Relaxed structures: Im-3m Ta(110) on P42/mnm RuO2(110)

8 cells of Ta(110) on 3 of RuO2(110), with [001] along [1-10]; the film is strained by +0.1% and −4.1% in the plane and +2.6% along its normal. The learned potential PET-MAD placed the film on the substrate, for up to three pairs of terminations. DFT then relaxed up to 6 Å on each side of the interface, with the rest of the substrate held and the rest of the film rigid, and the same atoms of each slab alone.

The strained slab of Im-3m Ta(110) alone (Ta40), relaxed in r2SCAN+rVV10:
40
Lattice="0 6.3195 0 -9.3307 0 0 0 0 22.4" pbc="T T F"
Ta -5.436 1.554 6.535
Ta -0.771 1.554 6.535
Ta -7.769 3.134 6.535
Ta -3.103 3.134 6.535
Ta -5.436 4.714 6.535
Ta -0.771 4.714 6.535
Ta -7.769 6.294 6.535
Ta -3.103 6.294 6.535
Ta -7.769 1.554 8.835
Ta -3.104 1.554 8.836
Ta -5.437 3.134 8.836
Ta -0.771 3.134 8.836
Ta -7.769 4.714 8.836
Ta -3.104 4.714 8.836
Ta -5.437 6.294 8.836
Ta -0.771 6.294 8.836
Ta -5.436 1.554 11.201
Ta -0.771 1.554 11.201
Ta -7.769 3.134 11.201
Ta -3.104 3.134 11.201
Ta -5.436 4.714 11.201
Ta -0.771 4.714 11.201
Ta -7.769 6.293 11.201
Ta -3.104 6.293 11.201
Ta -7.769 1.553 13.61
Ta -3.103 1.553 13.61
Ta -5.436 3.133 13.61
Ta -0.77 3.133 13.61
Ta -7.769 4.713 13.61
Ta -3.103 4.713 13.61
Ta -5.436 6.293 13.61
Ta -0.77 6.293 13.61
Ta -5.432 1.551 15.883
Ta -0.766 1.551 15.883
Ta -7.764 3.131 15.883
Ta -3.099 3.131 15.883
Ta -5.432 4.711 15.883
Ta -0.766 4.711 15.883
Ta -7.764 6.291 15.883
Ta -3.099 6.291 15.883
